Relaxed structures: Fm-3m Pt(111) on P-3m1 Ta2C(0001)

4 cells of Pt(111) on 3 of Ta2C(0001), with [1-10] along [1-100]; the film is strained by −3.4% and −3.4% in the plane and +4.7% along its normal. The learned potential PET-MAD placed the film on the substrate, for up to three pairs of terminations. DFT then relaxed up to 6 Å on each side of the interface, with the rest of the substrate held and the rest of the film rigid, and the same atoms of each slab alone.

The interface (C9Pt24Ta18), relaxed in r2SCAN+rVV10:
51
Lattice="0 5.3739 0 -4.6539 -2.6869 0 0 0 40.32" pbc="T T F"
Ta -3.101 -1.787 6.849
Ta -4.653 0.9 6.849
Ta -1.55 0.9 6.849
C -4.649 -2.683 8.115
C -3.098 0.004 8.115
C -1.547 2.691 8.115
Ta -4.649 -0.892 9.361
Ta -1.546 -0.892 9.361
Ta -3.098 1.795 9.361
Ta -3.103 -1.791 11.776
Ta -1.551 0.896 11.776
Ta 0 3.583 11.776
C -3.103 0 13.029
C 0 0 13.029
C -1.551 2.687 13.029
Ta -1.551 -0.896 14.281
Ta -3.103 1.791 14.281
Ta 0 1.791 14.281
Ta -4.645 0.889 16.712
Ta -1.53 0.888 16.727
Ta -3.088 3.564 16.729
C -3.082 -0.017 17.905
C -4.633 2.676 17.996
C -1.538 2.673 18.005
Ta -4.599 -0.865 19.214
Ta -1.546 -0.888 19.215
Ta -3.107 1.712 19.228
Pt -2.921 -0.224 21.427
Pt -0.61 1.045 21.54
Pt -0.522 3.755 21.462
Pt -2.872 2.509 21.607
Pt -4.398 -0.238 23.938
Pt -2.078 1.117 23.971
Pt -4.398 2.457 23.968
Pt -2.058 3.818 23.954
Pt -3.526 -1.449 26.344
Pt -1.203 -0.099 26.346
Pt -3.536 1.236 26.349
Pt -1.204 2.583 26.348
Pt -2.645 0.075 28.72
Pt -0.318 1.419 28.72
Pt -2.645 2.762 28.72
Pt -0.318 4.106 28.72
Pt -4.197 0.073 31.085
Pt -1.87 1.416 31.085
Pt -4.197 2.76 31.085
Pt -1.87 4.103 31.085
Pt -3.423 -1.269 33.497
Pt -1.096 0.075 33.497
Pt -3.423 1.418 33.497
Pt -1.096 2.761 33.497

The strained slab of Fm-3m Pt(111) alone (Pt24), relaxed in r2SCAN+rVV10:
24
Lattice="0 5.3739 0 -4.6539 -2.6869 0 0 0 25.6" pbc="T T F"
Pt -3.569 -1.382 6.84
Pt -1.242 -0.039 6.84
Pt -3.569 1.305 6.839
Pt -1.242 2.648 6.839
Pt -2.569 -0.437 9.242
Pt -0.242 0.907 9.242
Pt -2.569 2.25 9.242
Pt -0.242 3.594 9.242
Pt -3.785 -1.026 11.622
Pt -1.458 0.317 11.621
Pt -3.785 1.661 11.621
Pt -1.458 3.004 11.621
Pt -2.704 -0.209 14.014
Pt -0.377 1.135 14.014
Pt -2.704 2.478 14.014
Pt -0.377 3.822 14.014
Pt -4.256 -0.211 16.379
Pt -1.929 1.132 16.379
Pt -4.256 2.476 16.379
Pt -1.929 3.819 16.379
Pt -3.481 -1.553 18.791
Pt -1.154 -0.209 18.791
Pt -3.481 1.134 18.791
Pt -1.154 2.478 18.791
